Relaxed crystal structures

LaVO4 (I41/amd), relaxed in r2SCAN+rVV10:
{"group": "I4_1/amd", "origin": 2, "cell": {"a": 7.435, "c": 6.535}, "sites": [["La", "4a", 0, 0.75, 0.125], ["V", "4b", 0, 0.25, 0.375], ["O", "16h", 0, 0.0724, 0.2088]]}

LaAsO4 (I41/amd), relaxed in r2SCAN+rVV10:
{"group": "I4_1/amd", "origin": 2, "cell": {"a": 7.368, "c": 6.56}, "sites": [["La", "4a", 0, 0.75, 0.125], ["As", "4b", 0, 0.25, 0.375], ["O", "16h", 0, 0.0724, 0.2119]]}
